Relaxed structures from a DFT study of O on C's site at the C core of the basal 90° Shockley partial in SiC (P63mc)

They can include metastable forms and reference structures, such as a clean host or a free molecule. Learned potentials proposed many of the starting structures, and made any amorphous part.

The defect in the dipole's cell (C447OSi448, charge -2), relaxed in r2SCAN:
896
Lattice="19.5527 -20.1928 -1.5565 17.7566 20.1928 1.5522 0 0 12.3107" pbc="T T T"
Si 8.764 -2.305 -0.063
C 17.576 -17.965 -0.02
Si 19.376 -17.349 -0.02
C 19.459 -15.452 -0.015
Si 15.943 -14.792 -0.011
Si 21.254 -14.838 -0.017
C 15.97 -12.9 -0.009
C 21.287 -12.931 -0.013
Si 14.207 -12.265 -0.008
Si 19.517 -12.294 -0.011
Si 24.862 -12.332 -0.018
C 14.202 -10.391 -0.007
C 19.521 -10.399 -0.009
C 24.868 -10.413 -0.011
Si 12.425 -9.772 -0.006
Si 17.742 -9.763 -0.008
Si 23.087 -9.769 -0.009
Si 28.433 -9.769 -0.01
C 12.404 -7.898 -0.007
C 17.717 -7.87 -0.006
C 23.074 -7.854 -0.007
C 28.438 -7.837 -0.005
Si 8.875 -7.328 -0.02
Si 14.161 -7.259 -0.006
Si 19.487 -7.243 -0.006
Si 24.855 -7.208 -0.005
Si 30.229 -7.209 -0.013
C 8.866 -5.48 -0.036
C 14.115 -5.381 -0.004
C 19.433 -5.352 -0.005
C 24.826 -5.293 -0.001
C 30.251 -5.291 -0.018
Si 5.392 -4.819 -0.005
Si 10.594 -4.791 -0.017
Si 15.86 -4.734 -0.003
Si 21.198 -4.71 -0.006
Si 32.071 -4.69 -0.01
Si 26.614 -4.623 0.033
C 5.467 -2.933 0.001
C 10.535 -2.908 -0.019
C 15.759 -2.843 0.001
C 21.086 -2.813 -0.009
C 32.149 -2.784 -0.017
Si 3.759 -2.229 0.01
Si 13.963 -2.224 0.002
Si 19.264 -2.197 -0.004
Si 24.641 -2.119 0.014
Si 30.365 -2.107 -0.028
C 4.018 -0.399 0.043
C 13.776 -0.34 0.022
C 19.066 -0.311 -0.001
C 35.995 -0.306 -0.011
Si 11.96 0.276 0.022
C 26.56 -2.687 0.093
Si 6.585 0.123 0.089
Si 27.17 0.539 0.371
Si 9.274 0.219 1.381
Si 25.082 0.535 1.404
C 20.231 -17.985 1.517
C 22.13 -15.48 1.519
C 16.809 -15.431 1.526
Si 23.939 -14.887 1.51
Si 18.592 -14.813 1.525
C 23.963 -12.963 1.519
C 13.327 -12.874 1.531
C 18.626 -12.914 1.528
Si 16.859 -12.278 1.529
Si 22.188 -12.314 1.525
C 11.547 -10.399 1.533
C 16.858 -10.394 1.53
C 22.194 -10.407 1.529
C 27.54 -10.418 1.529
Si 9.77 -9.791 1.532
Si 15.081 -9.764 1.531
Si 20.411 -9.769 1.531
Si 25.76 -9.769 1.529
C 9.756 -7.928 1.525
C 15.056 -7.88 1.53
C 20.39 -7.867 1.532
C 25.759 -7.842 1.533
Si 11.512 -7.286 1.527
Si 16.818 -7.249 1.532
Si 22.166 -7.233 1.532
Si 27.544 -7.196 1.539
C 6.23 -5.473 1.534
C 11.478 -5.415 1.524
C 16.764 -5.364 1.534
C 22.116 -5.336 1.533
C 27.55 -5.273 1.549
Si 8 -4.888 1.503
Si 13.216 -4.755 1.531
Si 18.519 -4.724 1.533
Si 23.889 -4.682 1.536
Si 29.377 -4.659 1.535
C 8.012 -3.069 1.469
C 2.86 -2.892 1.543
C 13.126 -2.866 1.535
C 18.407 -2.83 1.534
C 23.775 -2.786 1.537
C 29.446 -2.76 1.534
Si 11.336 -2.261 1.526
Si 16.598 -2.208 1.54
Si 21.938 -2.178 1.534
Si 33.104 -2.173 1.524
C 1.321 -0.326 1.542
C 21.7 -0.294 1.531
C 33.342 -0.28 1.496
Si 3.17 0.264 1.513
Si 19.901 0.328 1.54
Si 35.146 0.335 1.514
Si 29.921 0.397 1.525
C 8.995 2.12 1.507
C 3.382 2.166 1.529
C 19.737 2.221 1.543
Si 5.241 2.706 1.51
Si 10.776 2.768 1.543
Si 16.169 2.827 1.55
Si 21.478 2.865 1.541
Si 31.859 2.898 1.544
C 5.281 4.642 1.519
C 10.71 4.673 1.543
C 16.084 4.719 1.547
C 21.406 4.75 1.548
C 31.923 4.785 1.544
Si 7.081 5.279 1.516
Si 12.486 5.323 1.545
Si 17.85 5.358 1.546
C 7.088 7.212 1.534
C 12.455 7.235 1.545
C 17.807 7.252 1.547
C 28.428 7.33 1.547
Si 10.663 7.855 1.546
Si 16.021 7.873 1.548
Si 21.346 7.888 1.548
C 10.66 9.774 1.548
C 16.008 9.767 1.548
C 21.328 9.763 1.547
C 26.643 9.785 1.547
Si 14.23 10.405 1.549
Si 19.557 10.396 1.547
Si 24.866 10.392 1.547
C 19.564 12.282 1.547
C 24.86 12.257 1.544
Si 16.034 12.93 1.549
Si 21.339 12.897 1.547
C 16.083 14.821 1.55
C 21.372 14.772 1.548
Si 17.881 15.447 1.549
Si 16.244 17.993 1.549
Si 6.327 -2.379 1.585
Si 27.656 -2.094 1.609
C 11.089 -0.379 1.551
C 16.395 -0.323 1.555
Si 14.564 0.296 1.573
C 14.405 2.191 1.558
C 30.083 2.292 1.559
C 24.916 2.387 1.553
Si 26.666 2.995 1.604
C 26.67 4.851 1.577
Si 23.154 5.406 1.554
Si 28.43 5.466 1.551
C 23.124 7.284 1.552
Si 26.654 7.926 1.554
C 14.245 12.31 1.55
C 17.985 17.338 1.551
C 28.15 -0.239 1.74
C 6.753 -0.57 1.887
C 8.245 -0.562 2.664
Si 8.773 -2.367 2.987
Si 24.682 -2.123 3.046
C 24.416 -0.239 3.001
C 30.811 -0.248 3.015
Si 22.561 0.359 3.049
Si 32.556 0.362 3.05
Si 7.949 2.711 3.023
C 17.575 -17.965 3.062
Si 19.376 -17.35 3.061
C 19.46 -15.453 3.065
Si 15.955 -14.779 3.067
Si 21.257 -14.84 3.063
C 15.978 -12.892 3.069
C 21.289 -12.932 3.066
Si 14.21 -12.267 3.071
Si 19.518 -12.295 3.068
Si 24.861 -12.337 3.064
C 14.203 -10.392 3.071
C 19.521 -10.4 3.069
C 24.867 -10.415 3.068
Si 12.427 -9.775 3.068
Si 17.742 -9.765 3.07
Si 23.086 -9.77 3.069
Si 28.431 -9.771 3.071
C 12.405 -7.903 3.062
C 17.716 -7.872 3.071
C 23.074 -7.855 3.071
C 28.437 -7.838 3.078
Si 8.874 -7.332 3.067
Si 14.161 -7.265 3.067
Si 19.486 -7.244 3.071
Si 24.856 -7.21 3.072
Si 30.229 -7.21 3.079
C 8.864 -5.482 3.056
C 14.116 -5.388 3.066
C 19.431 -5.353 3.072
C 24.828 -5.296 3.072
C 30.253 -5.291 3.086
Si 5.383 -4.831 3.084
Si 10.598 -4.808 3.065
Si 15.859 -4.735 3.071
Si 21.195 -4.712 3.072
Si 32.078 -4.698 3.075
Si 26.617 -4.626 3.078
C 5.444 -2.965 3.104
C 10.551 -2.922 3.072
C 15.753 -2.843 3.074
C 21.079 -2.819 3.071
C 32.169 -2.803 3.078
C 26.568 -2.692 3.081
Si 3.745 -2.257 3.083
Si 13.949 -2.233 3.081
Si 19.26 -2.199 3.073
Si 30.404 -2.111 3.07
C 3.925 -0.364 3.093
C 13.683 -0.353 3.124
C 19.054 -0.314 3.07
C 35.967 -0.304 3.062
Si 0.472 0.314 3.067
Si 17.253 0.315 3.079
C 6.073 2.112 3.076
C 11.677 2.132 3.104
C 17.087 2.209 3.082
C 22.364 2.246 3.082
C 32.709 2.258 3.075
Si 2.503 2.811 3.068
Si 13.464 2.786 3.096
Si 18.837 2.845 3.08
Si 24.077 2.931 3.103
Si 34.489 2.87 3.073
Si 29.279 3.004 3.094
C 7.964 4.637 3.052
C 13.391 4.687 3.086
C 18.754 4.732 3.084
C 24.038 4.802 3.104
C 29.303 4.856 3.085
Si 9.768 5.274 3.077
Si 15.167 5.338 3.086
Si 20.51 5.375 3.086
Si 25.788 5.45 3.111
Si 31.074 5.443 3.084
C 9.766 7.207 3.082
C 15.13 7.242 3.086
C 20.47 7.262 3.087
C 25.774 7.316 3.096
Si 7.982 7.847 3.079
Si 13.339 7.862 3.087
Si 18.689 7.879 3.086
Si 23.998 7.908 3.091
Si 29.312 7.931 3.087
C 13.333 9.769 3.088
C 18.672 9.763 3.086
C 23.983 9.771 3.086
Si 11.553 10.417 3.087
Si 16.898 10.4 3.086
Si 22.208 10.389 3.086
C 11.563 12.342 3.089
C 16.911 12.295 3.087
C 22.206 12.261 3.086
Si 18.692 12.915 3.087
Si 23.978 12.864 3.085
Si 13.36 12.951 3.087
C 18.736 14.799 3.088
C 13.4 14.85 3.086
Si 20.522 15.421 3.09
Si 15.21 15.466 3.087
C 15.308 17.363 3.084
Si 18.894 17.975 3.09
Si 5.719 0.223 3.162
Si 11.786 0.232 3.171
C 27.529 2.381 3.15
Si 27.874 0.567 3.445
Si 8.266 0.189 4.426
Si 29.966 0.544 4.473
C 20.23 -17.986 4.604
C 22.128 -15.479 4.607
C 16.808 -15.433 4.606
Si 23.935 -14.88 4.61
Si 18.593 -14.815 4.606
C 23.961 -12.959 4.607
C 13.324 -12.882 4.61
C 18.626 -12.916 4.607
Si 16.86 -12.279 4.609
Si 22.187 -12.313 4.607
C 11.549 -10.399 4.609
C 16.858 -10.394 4.61
C 22.193 -10.407 4.608
C 27.539 -10.422 4.608
Si 9.771 -9.796 4.611
Si 15.082 -9.764 4.609
Si 20.411 -9.769 4.608
Si 25.76 -9.771 4.608
C 9.758 -7.936 4.605
C 15.055 -7.88 4.608
C 20.391 -7.865 4.61
C 25.757 -7.841 4.611
Si 11.518 -7.304 4.601
Si 16.817 -7.25 4.609
Si 22.168 -7.231 4.61
Si 27.54 -7.188 4.617
C 6.24 -5.474 4.611
C 11.493 -5.444 4.596
C 16.764 -5.365 4.609
C 22.123 -5.331 4.61
C 27.528 -5.25 4.628
Si 7.999 -4.86 4.593
Si 13.23 -4.779 4.611
Si 18.519 -4.725 4.61
Si 23.9 -4.675 4.609
Si 29.332 -4.608 4.611
C 8.023 -3.009 4.565
C 2.846 -2.88 4.617
C 13.161 -2.901 4.616
C 18.407 -2.832 4.61
C 23.809 -2.77 4.6
C 29.328 -2.632 4.606
Si 6.33 -2.301 4.635
Si 11.381 -2.344 4.644
Si 16.602 -2.211 4.612
Si 21.95 -2.176 4.603
Si 33.115 -2.174 4.608
C 1.287 -0.323 4.61
C 16.413 -0.326 4.612
C 21.702 -0.295 4.578
C 33.345 -0.281 4.605
Si 3.092 0.29 4.62
Si 14.595 0.293 4.623
Si 19.902 0.327 4.597
Si 35.147 0.335 4.611
Si 25.122 0.386 4.601
C 8.788 2.064 4.555
C 3.351 2.182 4.616
C 14.415 2.187 4.62
C 19.734 2.22 4.615
C 24.963 2.285 4.635
C 30.142 2.395 4.622
Si 10.681 2.673 4.62
Si 5.194 2.772 4.625
Si 16.174 2.827 4.62
Si 21.472 2.865 4.618
Si 31.894 2.94 4.617
C 10.662 4.617 4.62
C 5.26 4.678 4.617
C 16.086 4.718 4.622
C 21.404 4.751 4.623
C 31.943 4.814 4.62
Si 7.071 5.274 4.611
Si 12.458 5.293 4.622
Si 17.85 5.358 4.622
Si 23.148 5.419 4.63
Si 28.43 5.455 4.634
C 7.087 7.208 4.617
C 12.441 7.216 4.623
C 17.807 7.252 4.624
C 23.12 7.291 4.629
C 28.429 7.322 4.628
Si 10.655 7.848 4.623
Si 16.02 7.872 4.624
Si 21.344 7.891 4.626
Si 26.655 7.923 4.632
C 10.658 9.77 4.625
C 16.008 9.766 4.624
C 21.326 9.763 4.626
C 26.644 9.782 4.625
Si 14.229 10.405 4.625
Si 19.555 10.395 4.625
Si 24.867 10.388 4.625
C 14.244 12.311 4.626
C 19.561 12.28 4.626
C 24.86 12.252 4.622
Si 16.033 12.93 4.625
Si 21.336 12.892 4.626
C 16.079 14.821 4.626
C 21.366 14.763 4.629
Si 17.876 15.447 4.625
C 17.974 17.341 4.625
Si 16.233 17.993 4.624
Si 27.377 -2.067 4.675
C 6.493 -0.411 4.706
Si 26.673 2.977 4.678
C 26.668 4.837 4.653
C 10.991 -0.518 4.834
C 26.895 -0.233 4.801
C 9.425 -0.559 5.628
Si 8.94 -2.367 6.044
C 17.578 -17.966 6.141
Si 19.379 -17.351 6.147
C 19.461 -15.454 6.146
Si 15.944 -14.793 6.144
Si 21.256 -14.841 6.149
C 15.972 -12.901 6.146
C 21.288 -12.933 6.147
Si 14.208 -12.266 6.147
Si 19.518 -12.295 6.146
Si 24.863 -12.338 6.147
C 14.204 -10.393 6.148
C 19.521 -10.4 6.147
C 24.868 -10.416 6.148
Si 12.427 -9.777 6.149
Si 17.742 -9.764 6.148
Si 23.087 -9.771 6.147
Si 28.432 -9.771 6.146
C 12.406 -7.906 6.146
C 17.716 -7.87 6.148
C 23.074 -7.855 6.149
Si 8.873 -7.332 6.143
Si 14.163 -7.268 6.149
Si 19.486 -7.243 6.148
Si 30.229 -7.209 6.142
C 8.873 -5.485 6.13
C 19.432 -5.352 6.149
C 30.251 -5.291 6.137
Si 5.387 -4.811 6.142
Si 21.198 -4.711 6.148
Si 32.072 -4.69 6.145
C 5.445 -2.95 6.137
C 21.086 -2.814 6.144
C 32.15 -2.784 6.139
Si 19.265 -2.198 6.147
Si 30.366 -2.107 6.127
C 3.891 -0.346 6.146
C 19.071 -0.312 6.145
C 24.237 -0.264 6.105
C 35.986 -0.306 6.147
C 30.632 -0.214 6.08
Si 22.494 0.349 6.129
Si 32.489 0.373 6.124
C 11.709 2.13 6.142
Si 7.943 2.674 6.14
C 28.438 -7.837 6.151
Si 24.855 -7.209 6.15
C 14.121 -5.394 6.151
C 24.825 -5.293 6.155
Si 10.629 -4.866 6.156
Si 15.865 -4.74 6.151
Si 26.614 -4.624 6.189
C 10.635 -3.042 6.169
C 15.771 -2.85 6.154
C 26.56 -2.687 6.248
Si 3.748 -2.236 6.152
Si 13.98 -2.239 6.157
Si 24.641 -2.119 6.169
C 13.802 -0.354 6.16
Si 5.735 0.231 6.223
Si 11.987 0.235 6.205
Si 0.479 0.314 6.159
Si 17.26 0.313 6.151
C 6.063 2.131 6.171
C 17.088 2.207 6.156
C 22.354 2.245 6.153
C 32.698 2.259 6.155
C 27.518 2.356 6.229
Si 2.495 2.814 6.165
Si 13.477 2.797 6.151
Si 18.839 2.842 6.157
Si 24.071 2.935 6.157
Si 34.486 2.867 6.156
Si 29.271 2.952 6.177
C 7.964 4.619 6.151
C 13.397 4.694 6.158
C 18.755 4.73 6.16
C 24.035 4.804 6.162
C 29.297 4.825 6.171
Si 9.763 5.266 6.158
Si 15.171 5.341 6.159
Si 20.511 5.374 6.163
Si 25.788 5.448 6.184
Si 31.067 5.432 6.161
C 9.764 7.203 6.16
C 15.132 7.244 6.161
C 20.47 7.261 6.165
C 25.774 7.314 6.173
Si 7.982 7.843 6.16
Si 13.339 7.859 6.16
Si 18.689 7.879 6.163
Si 23.998 7.906 6.169
Si 29.313 7.931 6.164
C 13.335 9.766 6.162
C 18.672 9.763 6.164
C 23.983 9.77 6.165
Si 11.555 10.411 6.163
Si 16.898 10.4 6.163
Si 22.21 10.389 6.164
C 11.569 12.33 6.166
C 16.91 12.296 6.164
C 22.209 12.263 6.164
Si 13.363 12.948 6.166
Si 18.691 12.916 6.165
Si 23.983 12.865 6.163
C 13.405 14.847 6.168
C 18.733 14.801 6.165
Si 20.518 15.424 6.166
Si 15.213 15.465 6.166
C 15.315 17.362 6.167
Si 18.879 17.976 6.166
Si 27.17 0.539 6.527
Si 9.373 0.156 7.543
C 8.058 -2.965 7.603
Si 6.34 -2.289 7.646
Si 25.081 0.535 7.56
C 8.989 2.065 7.616
C 20.236 -17.988 7.689
C 22.131 -15.485 7.69
C 16.808 -15.431 7.683
Si 23.941 -14.892 7.695
Si 18.591 -14.813 7.683
C 23.962 -12.966 7.688
C 13.327 -12.875 7.687
C 18.625 -12.914 7.684
Si 16.859 -12.278 7.684
Si 22.188 -12.315 7.686
C 11.548 -10.398 7.69
C 16.858 -10.394 7.686
C 22.194 -10.407 7.686
C 27.542 -10.419 7.685
Si 9.77 -9.793 7.69
Si 15.082 -9.765 7.688
Si 20.411 -9.77 7.686
Si 25.762 -9.77 7.686
C 9.758 -7.931 7.684
C 15.056 -7.882 7.689
C 20.389 -7.867 7.687
C 25.759 -7.842 7.688
Si 11.522 -7.308 7.693
Si 16.818 -7.25 7.689
Si 22.165 -7.234 7.688
Si 27.545 -7.196 7.694
C 6.249 -5.45 7.678
C 11.502 -5.456 7.697
C 16.766 -5.366 7.69
C 22.116 -5.337 7.689
C 27.551 -5.273 7.705
Si 8.017 -4.823 7.655
Si 13.231 -4.769 7.692
Si 18.521 -4.725 7.689
Si 23.889 -4.682 7.691
Si 29.377 -4.658 7.69
C 2.855 -2.878 7.69
C 13.169 -2.885 7.699
C 18.414 -2.833 7.689
C 23.774 -2.786 7.692
C 29.446 -2.76 7.69
Si 11.391 -2.289 7.703
Si 16.61 -2.212 7.693
Si 21.937 -2.178 7.689
Si 33.104 -2.173 7.682
C 6.426 -0.506 7.662
C 11.229 -0.404 7.724
C 1.306 -0.325 7.704
C 16.429 -0.326 7.694
C 21.699 -0.295 7.686
C 33.345 -0.28 7.655
Si 3.124 0.279 7.711
Si 14.619 0.295 7.703
Si 19.9 0.327 7.693
Si 35.15 0.335 7.678
Si 29.921 0.397 7.681
C 3.36 2.174 7.709
C 14.418 2.191 7.691
C 19.736 2.22 7.697
C 30.083 2.292 7.715
C 24.916 2.387 7.709
Si 5.209 2.742 7.718
Si 10.772 2.744 7.678
Si 16.175 2.829 7.694
Si 21.477 2.865 7.696
Si 31.86 2.898 7.699
C 5.267 4.66 7.714
C 10.704 4.657 7.692
C 16.088 4.72 7.697
C 21.406 4.749 7.703
C 31.923 4.785 7.7
C 26.67 4.851 7.732
Si 7.079 5.26 7.698
Si 12.482 5.317 7.698
Si 17.852 5.359 7.698
Si 23.154 5.406 7.71
Si 28.43 5.466 7.706
C 7.088 7.202 7.699
C 12.452 7.231 7.701
C 17.808 7.253 7.701
C 23.124 7.283 7.708
C 28.429 7.33 7.703
Si 10.659 7.848 7.699
Si 16.022 7.874 7.7
Si 21.346 7.889 7.704
Si 26.654 7.924 7.71
C 10.659 9.77 7.702
C 16.009 9.767 7.701
C 21.329 9.763 7.704
C 26.644 9.782 7.704
Si 14.23 10.405 7.701
Si 19.557 10.396 7.702
Si 24.867 10.389 7.704
C 14.245 12.31 7.704
C 19.563 12.282 7.703
C 24.861 12.252 7.701
Si 16.033 12.93 7.704
Si 21.339 12.898 7.702
C 16.08 14.822 7.705
C 21.369 14.77 7.702
Si 17.876 15.448 7.705
C 17.976 17.341 7.708
Si 16.237 17.993 7.706
Si 27.656 -2.094 7.765
Si 26.666 2.995 7.759
C 28.151 -0.239 7.896
C 8.736 -0.506 9.104
C 17.573 -17.965 9.219
Si 19.375 -17.349 9.223
C 19.456 -15.453 9.222
Si 15.953 -14.778 9.222
Si 21.253 -14.84 9.223
C 15.977 -12.892 9.224
C 21.286 -12.932 9.223
Si 14.209 -12.267 9.227
Si 19.516 -12.294 9.224
Si 24.866 -12.337 9.221
C 14.204 -10.393 9.228
C 19.521 -10.4 9.225
C 24.87 -10.415 9.224
Si 12.428 -9.776 9.23
Si 17.741 -9.765 9.226
Si 23.088 -9.771 9.224
Si 28.433 -9.768 9.225
C 12.409 -7.906 9.232
C 17.716 -7.871 9.228
C 23.075 -7.855 9.226
C 28.438 -7.836 9.233
Si 8.874 -7.315 9.217
Si 14.163 -7.263 9.23
Si 19.486 -7.244 9.227
Si 24.856 -7.209 9.227
Si 30.229 -7.209 9.234
C 8.869 -5.46 9.205
C 14.121 -5.387 9.233
C 19.431 -5.354 9.229
C 24.828 -5.296 9.227
C 30.254 -5.291 9.241
Si 5.39 -4.818 9.214
Si 10.615 -4.806 9.223
Si 15.865 -4.736 9.231
Si 21.196 -4.712 9.228
Si 32.079 -4.698 9.231
Si 26.617 -4.626 9.233
C 5.456 -2.953 9.201
C 10.582 -2.953 9.227
C 15.772 -2.847 9.235
C 21.08 -2.819 9.227
C 32.169 -2.803 9.234
C 26.568 -2.691 9.236
Si 8.83 -2.284 9.166
Si 3.755 -2.245 9.225
Si 13.98 -2.228 9.239
Si 19.262 -2.199 9.23
Si 24.681 -2.123 9.201
Si 30.404 -2.111 9.226
C 13.804 -0.343 9.249
C 19.056 -0.315 9.227
C 35.978 -0.304 9.228
C 24.414 -0.239 9.157
C 30.811 -0.248 9.171
Si 5.814 0.158 9.173
Si 0.49 0.311 9.248
Si 17.257 0.314 9.236
Si 22.558 0.358 9.205
Si 32.556 0.362 9.207
C 11.738 2.161 9.224
C 17.086 2.209 9.235
C 22.362 2.245 9.238
C 32.709 2.258 9.232
Si 8.033 2.603 9.196
Si 13.498 2.808 9.232
Si 18.836 2.845 9.234
Si 34.488 2.871 9.231
Si 29.279 3.004 9.25
C 7.99 4.586 9.217
C 13.412 4.706 9.235
C 18.754 4.732 9.238
C 29.303 4.857 9.241
Si 9.78 5.269 9.231
Si 15.18 5.348 9.237
Si 20.51 5.375 9.24
Si 31.073 5.443 9.239
C 9.768 7.206 9.237
C 15.137 7.25 9.239
C 20.47 7.262 9.242
Si 7.986 7.846 9.235
Si 13.345 7.869 9.238
Si 18.69 7.88 9.24
Si 23.998 7.908 9.247
Si 29.312 7.931 9.243
C 13.336 9.774 9.24
C 18.672 9.765 9.241
C 23.984 9.772 9.243
Si 11.554 10.418 9.24
Si 16.899 10.401 9.241
Si 22.211 10.394 9.241
C 11.563 12.343 9.243
C 16.911 12.297 9.242
C 22.213 12.27 9.24
Si 18.692 12.918 9.242
Si 23.988 12.881 9.236
Si 13.361 12.951 9.242
C 18.736 14.803 9.243
C 13.4 14.851 9.242
Si 20.522 15.427 9.24
Si 15.21 15.467 9.244
C 15.309 17.364 9.243
Si 18.887 17.975 9.247
C 3.958 -0.359 9.253
Si 11.981 0.259 9.258
C 6.136 2.042 9.256
C 27.528 2.381 9.305
Si 2.51 2.803 9.256
Si 24.076 2.93 9.259
C 24.038 4.802 9.26
Si 25.788 5.45 9.266
C 25.774 7.315 9.253
Si 27.874 0.567 9.6
Si 9.318 0.192 10.628
Si 29.965 0.544 10.628
Si 8 -4.84 10.738
C 8.003 -2.984 10.708
Si 6.291 -2.391 10.734
O 6.249 -0.647 10.721
C 21.699 -0.295 10.736
C 9.035 2.107 10.728
C 20.237 -17.987 10.756
C 22.131 -15.482 10.757
C 16.805 -15.432 10.761
Si 23.942 -14.891 10.751
Si 18.589 -14.813 10.761
C 23.963 -12.965 10.756
C 13.323 -12.881 10.766
C 18.623 -12.914 10.762
Si 16.859 -12.278 10.764
Si 22.188 -12.314 10.759
C 11.548 -10.398 10.767
C 16.858 -10.393 10.766
C 22.194 -10.407 10.763
C 27.541 -10.418 10.761
Si 9.771 -9.79 10.764
Si 15.082 -9.762 10.766
Si 20.412 -9.768 10.764
Si 25.762 -9.767 10.762
C 9.759 -7.928 10.755
C 15.056 -7.879 10.768
C 20.391 -7.865 10.765
C 25.758 -7.839 10.766
Si 11.516 -7.288 10.765
Si 16.818 -7.249 10.767
Si 22.168 -7.231 10.765
Si 27.54 -7.186 10.772
C 6.238 -5.458 10.759
C 11.487 -5.423 10.767
C 16.765 -5.364 10.77
C 22.123 -5.331 10.766
C 27.528 -5.249 10.783
Si 13.222 -4.754 10.767
Si 18.52 -4.724 10.768
Si 23.9 -4.675 10.764
Si 29.332 -4.608 10.767
C 2.868 -2.885 10.77
C 13.145 -2.868 10.774
C 18.411 -2.832 10.77
C 23.808 -2.77 10.756
C 29.328 -2.632 10.761
Si 11.36 -2.25 10.759
Si 16.607 -2.209 10.775
Si 21.949 -2.176 10.759
Si 33.116 -2.174 10.764
Si 27.377 -2.067 10.83
C 11.179 -0.369 10.801
C 1.338 -0.327 10.782
C 16.424 -0.323 10.781
C 33.346 -0.281 10.762
Si 3.201 0.259 10.832
Si 14.614 0.301 10.79
Si 19.898 0.327 10.757
Si 35.149 0.335 10.77
Si 25.121 0.386 10.757
C 3.4 2.162 10.793
C 14.422 2.197 10.78
C 19.73 2.221 10.773
C 24.963 2.285 10.79
C 30.141 2.395 10.777
Si 5.267 2.694 10.793
Si 10.8 2.768 10.759
Si 16.178 2.832 10.777
Si 21.47 2.865 10.774
Si 31.892 2.941 10.772
Si 26.672 2.977 10.833
C 5.289 4.631 10.784
C 10.721 4.676 10.771
C 16.091 4.723 10.777
C 21.403 4.751 10.779
C 26.667 4.837 10.808
C 31.942 4.814 10.775
Si 7.095 5.255 10.758
Si 12.494 5.329 10.773
Si 17.854 5.36 10.778
Si 23.147 5.419 10.786
Si 28.43 5.455 10.79
C 7.092 7.2 10.77
C 12.459 7.24 10.777
C 17.809 7.255 10.779
C 23.12 7.292 10.785
C 28.429 7.324 10.784
Si 10.665 7.855 10.774
Si 16.024 7.877 10.778
Si 21.344 7.893 10.781
Si 26.654 7.924 10.788
C 10.661 9.774 10.778
C 16.009 9.77 10.78
C 21.327 9.767 10.78
C 26.643 9.783 10.781
Si 14.231 10.408 10.779
Si 19.556 10.397 10.78
Si 24.868 10.395 10.78
C 14.245 12.313 10.781
C 19.563 12.283 10.78
C 24.862 12.261 10.776
Si 16.034 12.931 10.781
Si 21.339 12.898 10.778
C 16.082 14.823 10.782
C 21.371 14.77 10.777
Si 17.879 15.449 10.783
C 17.98 17.342 10.786
Si 16.238 17.993 10.784
C 26.895 -0.233 10.956
C 8.488 -0.429 12.152
C 30.63 -0.214 12.234
C 24.237 -0.263 12.26
Si 0.497 0.309 12.312
Si 17.25 0.316 12.322
Si 22.494 0.349 12.285
Si 32.486 0.374 12.278
C 6.262 2.035 12.3
C 11.733 2.172 12.32
C 17.083 2.209 12.32
C 22.353 2.245 12.308
C 32.695 2.26 12.309
Si 8.081 2.712 12.265
Si 2.51 2.807 12.312
Si 13.496 2.812 12.32
Si 18.836 2.843 12.316
Si 24.071 2.935 12.312
Si 34.482 2.869 12.31
Si 29.271 2.952 12.332
C 8.01 4.638 12.295
C 13.411 4.709 12.316
C 18.754 4.731 12.318
C 24.035 4.804 12.318
C 29.296 4.826 12.327
Si 9.797 5.294 12.307
Si 15.18 5.348 12.317
Si 20.51 5.374 12.319
Si 25.788 5.448 12.34
Si 31.066 5.432 12.317
C 9.775 7.219 12.314
C 15.138 7.249 12.317
C 20.47 7.262 12.32
C 25.773 7.314 12.329
Si 7.987 7.848 12.309
Si 13.347 7.87 12.317
Si 18.689 7.88 12.319
Si 23.997 7.909 12.324
Si 29.312 7.933 12.32
C 13.338 9.773 12.319
C 18.672 9.765 12.319
C 23.984 9.773 12.319
Si 11.556 10.414 12.319
Si 16.898 10.401 12.32
Si 22.21 10.393 12.319
C 11.569 12.332 12.322
C 16.911 12.296 12.32
C 22.21 12.268 12.318
Si 13.363 12.949 12.322
Si 18.693 12.917 12.319
Si 23.983 12.875 12.315
C 13.406 14.847 12.324
C 18.738 14.801 12.32
Si 20.526 15.426 12.318
Si 15.214 15.465 12.322
C 15.317 17.362 12.323
Si 18.901 17.976 12.326
C 27.518 2.356 12.384
